Relaxed surfaces of Zn3N2 (P-3m1)

Miller indices refer to the conventional cell with roughly a = 3.4 Å, c = 19.0 Å. A slab's termination, or an adsorbate's site, needn't be the most stable one. Unless it was free, the lattice is the bulk crystal's, which may come from another functional.

A (0001) slab (6 N and 9 Zn atoms), relaxed in r2SCAN with the first 6 atoms held:
15
Lattice="3.4334 0 0 -1.7167 2.9734 0 0 0 30.8341" pbc="T T F"
Zn 1.717 0.991 11.262
Zn 0 1.982 13.233
N 1.717 0.991 13.538
Zn 1.717 0.991 15.372
N 1.717 0.991 17.211
Zn 0 0 17.525
Zn 0 0 7.067
N 0 1.982 7.27
Zn 0 1.982 9.119
N 0 1.982 10.952
Zn 0 1.982 19.646
N 0 0 19.906
Zn 0 0 21.753
N 0 0 23.602
Zn 1.717 0.991 23.807

A (11-20) slab (42 N and 63 Zn atoms), relaxed in r2SCAN:
105
Lattice="5.9468 0 0 0 19.0159 0 0 0 24.2401" pbc="T T F"
Zn 0.992 3.351 6.501
Zn 4.955 15.664 6.501
Zn 1.913 6.523 6.618
Zn 4.034 12.492 6.618
Zn 0 0 6.715
N 2.121 4.721 6.797
N 3.825 14.295 6.797
N 2.02 8.328 6.896
N 3.927 10.688 6.896
N 0.011 1.827 6.971
N 5.936 17.188 6.971
Zn 3.932 8.669 7.166
Zn 2.015 10.347 7.166
Zn 4.375 2.752 7.668
Zn 1.572 16.264 7.668
Zn 2.973 0 8.496
Zn 4.904 6.15 8.451
Zn 1.042 12.866 8.451
N 5.032 7.983 8.616
Zn 1.011 8.315 8.604
Zn 4.935 10.701 8.604
N 0.915 11.033 8.616
N 2.917 1.817 8.671
N 4.609 4.371 8.749
Zn 2.587 4.486 8.7
Zn 3.36 14.53 8.7
N 1.338 14.645 8.749
N 3.03 17.198 8.671
Zn 0.973 1.985 8.796
Zn 4.973 17.031 8.796
Zn 4.029 8.501 10.316
Zn 1.918 10.515 10.316
N 5.831 1.833 10.433
Zn 3.834 2.105 10.418
Zn 5.674 4.23 10.42
N 1.677 4.632 10.44
N 2.008 8.291 10.361
N 3.939 10.725 10.361
N 4.27 14.384 10.44
Zn 0.273 14.786 10.42
Zn 2.113 16.911 10.418
N 0.116 17.182 10.433
Zn 0 0 10.466
Zn 1.807 6.468 10.452
Zn 4.139 12.547 10.452
Zn 2.973 0 12.12
N 2.856 1.845 12.12
Zn 0.895 2.125 12.12
Zn 2.733 4.298 12.12
N 4.687 4.58 12.12
Zn 4.838 6.412 12.12
N 4.984 8.233 12.12
Zn 1.037 8.601 12.12
Zn 4.91 10.415 12.12
N 0.963 10.783 12.12
Zn 1.109 12.604 12.12
N 1.259 14.436 12.12
Zn 3.214 14.718 12.12
Zn 5.051 16.89 12.12
N 3.091 17.171 12.12
Zn 0 0 13.774
N 5.831 1.833 13.807
Zn 3.834 2.105 13.822
Zn 5.674 4.23 13.82
N 1.677 4.632 13.8
Zn 1.807 6.468 13.788
Zn 4.139 12.547 13.788
N 4.27 14.384 13.8
Zn 0.273 14.786 13.82
Zn 2.113 16.911 13.822
N 0.116 17.182 13.807
N 2.008 8.291 13.879
Zn 4.029 8.501 13.924
Zn 1.918 10.515 13.924
N 3.939 10.725 13.879
Zn 0.973 1.985 15.444
Zn 4.973 17.031 15.444
N 4.609 4.371 15.491
Zn 2.587 4.486 15.54
Zn 3.36 14.53 15.54
N 1.338 14.645 15.491
N 2.917 1.817 15.57
N 5.032 7.983 15.624
Zn 1.011 8.315 15.636
Zn 4.935 10.701 15.636
N 0.915 11.033 15.624
N 3.03 17.198 15.57
Zn 2.973 0 15.744
Zn 4.904 6.15 15.789
Zn 1.042 12.866 15.789
Zn 4.375 2.752 16.572
Zn 1.572 16.264 16.572
Zn 3.932 8.669 17.074
Zn 2.015 10.347 17.074
N 0.011 1.827 17.269
N 2.02 8.328 17.344
N 3.927 10.688 17.344
N 5.936 17.188 17.269
N 2.121 4.721 17.443
N 3.825 14.295 17.443
Zn 0 0 17.525
Zn 1.913 6.523 17.622
Zn 4.034 12.492 17.622
Zn 0.992 3.351 17.739
Zn 4.955 15.664 17.739

A (11-23) slab (42 N and 63 Zn atoms), relaxed in r2SCAN with the first 33 atoms held:
105
Lattice="5.9468 0 0 2.9734 19.7009 0 0 0 25.0237" pbc="T T F"
Zn 3.965 11.295 10.843
Zn 4.956 4.816 10.867
Zn 2.973 17.906 10.855
N 4.956 6.585 11.346
N 3.965 13.07 11.324
N 2.973 19.686 11.337
Zn 3.965 0.24 11.406
Zn 6.938 6.88 11.426
Zn 5.947 13.374 11.406
Zn 4.956 8.782 11.941
Zn 5.947 2.288 11.961
N 1.982 2.592 12.043
N 6.938 9.077 12.021
Zn 7.929 15.422 11.961
N 5.947 15.677 12.03
Zn 1.982 4.367 12.524
Zn 6.938 10.846 12.5
Zn 5.947 17.457 12.512
N 1.982 6.137 13.003
N 6.938 12.621 12.981
N 5.947 19.237 12.994
Zn 3.965 6.431 13.083
Zn 2.973 12.925 13.063
Zn 3.965 19.492 13.063
Zn 2.973 1.839 13.618
Zn 1.982 8.333 13.598
Zn 4.956 14.973 13.618
N 4.956 2.143 13.7
N 3.965 8.628 13.678
N 2.973 15.228 13.687
Zn 4.956 3.918 14.181
Zn 3.965 10.398 14.157
Zn 2.973 17.008 14.169
N 5.302 4.263 6.719
N 3.991 10.838 6.853
Zn 5.154 6.025 7.165
N 2.873 17.422 7.186
Zn 4 12.598 7.254
Zn 2.37 10.305 7.442
Zn 3.076 19.186 7.425
Zn 3.736 3.811 7.511
Zn 4.265 16.203 7.486
Zn 0.561 3.076 7.636
N 4.929 7.666 7.939
N 4.095 14.284 7.965
N 0.219 1.193 8.078
Zn 4.887 9.705 8.172
Zn 6.705 7.808 8.548
N 2.224 3.613 8.567
N 6.935 9.912 8.636
Zn 5.88 14.305 8.609
Zn 7.836 16.611 8.606
N 5.875 16.533 8.743
Zn 4.559 1.527 9.031
Zn 5.93 18.393 8.985
Zn 2.047 5.369 9.069
Zn 6.922 11.675 9.196
N 3.066 0.414 9.668
N 2.059 7.076 9.727
Zn 4.06 7.402 9.706
N 7.093 13.418 9.729
Zn 3.079 13.956 9.73
Zn 1.125 0.713 9.771
Zn 2.839 2.903 10.334
N 4.036 9.554 10.278
Zn 2.077 9.269 10.358
Zn 4.899 16.029 10.408
N 2.91 16.125 10.37
N 4.849 3.026 10.456
N 4.072 12.188 14.568
Zn 6.994 18.885 14.616
N 4.884 5.66 14.746
Zn 6.843 5.944 14.665
Zn 6.081 12.31 14.69
N 3.036 18.789 14.654
Zn 5.841 1.257 15.293
N 1.827 1.796 15.295
Zn 4.86 7.811 15.318
N 6.861 8.137 15.296
Zn 7.795 14.501 15.253
N 5.854 14.799 15.355
Zn 1.998 3.538 15.827
Zn 6.873 9.844 15.954
Zn 4.362 13.686 15.993
Zn 5.964 16.522 16.039
N 6.019 18.381 16.281
Zn 3.04 0.908 16.414
N 1.985 5.302 16.388
Zn 4.058 18.303 16.418
Zn 2.215 7.406 16.476
N 6.696 11.601 16.457
Zn 4.033 5.508 16.852
N 2.754 14.02 16.946
N 4.825 0.93 17.058
N 3.991 7.548 17.085
Zn 2.413 12.137 17.388
Zn 5.184 11.402 17.512
Zn 7.628 18.711 17.537
Zn 6.55 4.908 17.582
Zn 2.871 15.728 17.599
Zn 4.92 2.615 17.77
N 3.074 17.492 17.838
Zn 3.766 9.188 17.859
N 4.929 4.376 18.171
N 3.618 10.951 18.305

A (11-22) slab (42 N and 63 Zn atoms), relaxed in r2SCAN with the first 39 atoms held:
105
Lattice="5.9468 0 0 0 19.3233 0 0 0 25.9517" pbc="T T F"
Zn 4.956 16.333 10.912
N 2.973 16.594 10.959
N 1.982 7.477 11.057
Zn 3.965 7.777 11.111
Zn 2.973 18.408 11.286
Zn 1.982 9.716 11.462
N 3.965 10.017 11.516
N 2.973 0.9 11.614
Zn 0.991 1.16 11.661
Zn 3.965 11.821 11.842
Zn 2.973 3.248 12.038
N 4.956 3.558 12.094
N 3.965 13.63 12.168
Zn 0 13.94 12.224
Zn 4.956 5.367 12.421
Zn 1.982 16.028 12.601
N 0 16.289 12.648
N 4.956 7.172 12.747
Zn 0.991 7.472 12.801
Zn 0 18.103 12.976
Zn 4.956 9.411 13.151
N 0.991 9.712 13.205
N 0 0.595 13.303
Zn 3.965 0.855 13.35
Zn 0.991 11.516 13.531
Zn 0 2.943 13.727
N 1.982 3.253 13.783
N 0.991 13.325 13.858
Zn 2.973 13.635 13.914
Zn 1.982 5.062 14.11
Zn 4.956 15.723 14.291
N 2.973 15.984 14.338
N 1.982 6.867 14.436
Zn 3.965 7.167 14.49
Zn 2.973 17.798 14.665
Zn 1.982 9.106 14.84
N 3.965 9.407 14.894
N 2.973 0.29 14.993
Zn 0.991 0.55 15.04
N 2.371 4.852 6.76
Zn 2.247 6.65 7.04
Zn 0.784 4.446 7.532
N 2.052 8.365 7.63
Zn 3.529 3.628 7.702
N 2.94 17.549 7.688
Zn 3.122 0.009 7.762
Zn 3.953 8.688 7.949
Zn 4.263 16.263 8.021
N 3.944 10.757 8.117
Zn 2.049 10.279 8.219
Zn 4.051 12.573 8.168
N 3.179 1.778 8.257
N 5.194 4.275 8.556
N 4.125 14.36 8.655
Zn 4.927 6.078 8.851
Zn 1.559 2.161 9.18
N 5.905 16.748 9.221
Zn 1.925 16.875 9.166
N 5.013 7.838 9.341
Zn 5.917 14.542 9.276
Zn 1.052 8.061 9.356
Zn 5.9 18.63 9.351
Zn 4.93 10.219 9.784
N 0.945 10.356 9.833
N 0.087 1.08 9.907
Zn 4.106 1.453 9.984
Zn 1.125 12.132 10.158
Zn 5.815 3.737 10.367
N 1.877 3.812 10.451
Zn 3.116 14.365 10.48
Zn 1.99 5.647 10.622
N 1.187 13.908 10.555
Zn 3.956 11.236 15.329
N 4.76 2.975 15.397
Zn 2.83 2.519 15.472
N 4.07 13.072 15.501
Zn 0.132 13.146 15.584
Zn 4.822 4.751 15.793
Zn 1.841 15.43 15.968
N 5.86 15.804 16.044
N 5.002 6.527 16.118
Zn 1.016 6.664 16.168
Zn 4.895 8.822 16.595
N 0.934 9.045 16.61
Zn 0.046 17.576 16.601
N 0.042 0.135 16.731
Zn 0.03 2.341 16.676
Zn 4.022 0.009 16.786
Zn 4.387 14.723 16.772
Zn 1.02 10.805 17.101
N 1.822 2.523 17.297
N 0.753 12.608 17.396
Zn 3.898 6.604 17.733
N 2.768 15.105 17.695
Zn 1.896 4.31 17.783
N 2.003 6.127 17.834
Zn 1.684 0.62 17.93
Zn 1.994 8.195 18.002
Zn 2.418 13.255 18.25
Zn 2.825 16.874 18.19
N 3.895 8.519 18.322
N 3.007 18.657 18.263
Zn 5.163 12.438 18.42
Zn 3.7 10.233 18.911
N 3.575 12.031 19.192

A (11-21) slab (42 N and 63 Zn atoms), relaxed in r2SCAN:
105
Lattice="5.9468 0 0 2.9734 19.0932 0 0 0 25.7309" pbc="T T F"
N 3.972 11.279 6.852
Zn 3.751 13.085 6.905
N 3.641 14.88 7.346
Zn 2.349 10.748 7.466
Zn 6.211 18.891 7.506
Zn 4.094 3.154 7.59
Zn 5.55 15.197 7.592
N 6.401 17.054 7.625
Zn 8.262 16.365 7.659
N 3.077 1.612 7.924
Zn 4.889 6.287 7.942
N 5.22 4.501 8.011
Zn 4.853 10.124 8.181
N 4.893 8.081 8.332
N 6.863 10.485 8.631
Zn 1.531 2.538 8.702
Zn 6.622 12.357 8.71
Zn 6.667 8.258 8.937
N 6.777 14.188 8.866
Zn 2.842 14.35 9.15
Zn 5.221 16.972 9.282
N 3.273 17.152 9.283
Zn 3.084 18.957 9.306
N 5.938 1.655 9.655
Zn 3.979 1.662 9.784
Zn 2.024 5.862 9.843
N 1.802 4.054 9.947
Zn 5.693 4.087 9.887
Zn 3.981 8.175 10.118
N 2.037 7.69 10.176
N 3.956 10.351 10.267
Zn 1.983 10.203 10.386
Zn 4.018 12.164 10.461
N 3.964 13.992 10.704
Zn 5.941 14.442 10.703
Zn 8.165 16.652 10.878
N 6.175 16.764 11.013
Zn 5.994 18.591 11.246
N 2.872 1.326 11.378
Zn 0.89 1.655 11.435
Zn 2.855 3.742 11.602
N 4.817 4.122 11.656
Zn 4.851 5.951 11.792
N 4.973 7.766 11.894
Zn 6.985 7.963 11.931
Zn 4.906 9.928 12.025
N 6.906 10.269 12.083
Zn 6.925 12.105 12.223
N 6.981 13.935 12.352
Zn 3.017 14.193 12.451
Zn 5.074 16.36 12.626
N 3.118 16.642 12.66
Zn 2.973 18.476 12.865
N 5.802 1.216 13.071
Zn 3.847 1.499 13.105
Zn 5.903 3.665 13.28
N 1.939 3.923 13.379
Zn 1.995 5.753 13.507
N 2.014 7.589 13.648
Zn 4.015 7.93 13.706
Zn 1.935 9.895 13.8
N 3.947 10.092 13.837
Zn 4.069 11.907 13.939
N 4.104 13.737 14.075
Zn 6.065 14.117 14.129
Zn 8.03 16.204 14.296
N 6.048 16.532 14.353
Zn 5.9 18.36 14.485
N 2.745 1.094 14.718
Zn 0.755 1.207 14.853
Zn 2.979 3.417 15.027
N 4.957 3.867 15.027
Zn 4.902 5.694 15.269
Zn 6.937 7.655 15.345
N 4.964 7.508 15.464
Zn 4.939 9.684 15.613
N 6.883 10.168 15.555
Zn 3.227 13.771 15.844
N 7.118 13.804 15.784
Zn 6.896 11.997 15.888
Zn 4.941 16.196 15.947
N 2.982 16.203 16.076
N 5.647 0.706 16.448
Zn 3.699 0.886 16.449
Zn 2.863 17.995 16.424
Zn 6.078 3.508 16.581
Zn 2.253 9.6 16.794
N 2.143 3.67 16.865
Zn 2.298 5.502 17.021
Zn 7.389 15.321 17.029
N 2.057 7.373 17.1
N 4.027 9.777 17.399
Zn 4.068 7.735 17.55
N 3.7 13.357 17.72
Zn 4.031 11.572 17.789
N 5.843 16.246 17.807
N 2.519 0.804 18.106
Zn 0.658 1.493 18.072
Zn 3.37 2.661 18.139
Zn 4.826 14.705 18.141
Zn 5.682 18.061 18.225
Zn 6.571 7.111 18.265
N 5.279 2.978 18.385
Zn 5.169 4.773 18.825
N 4.949 6.579 18.879
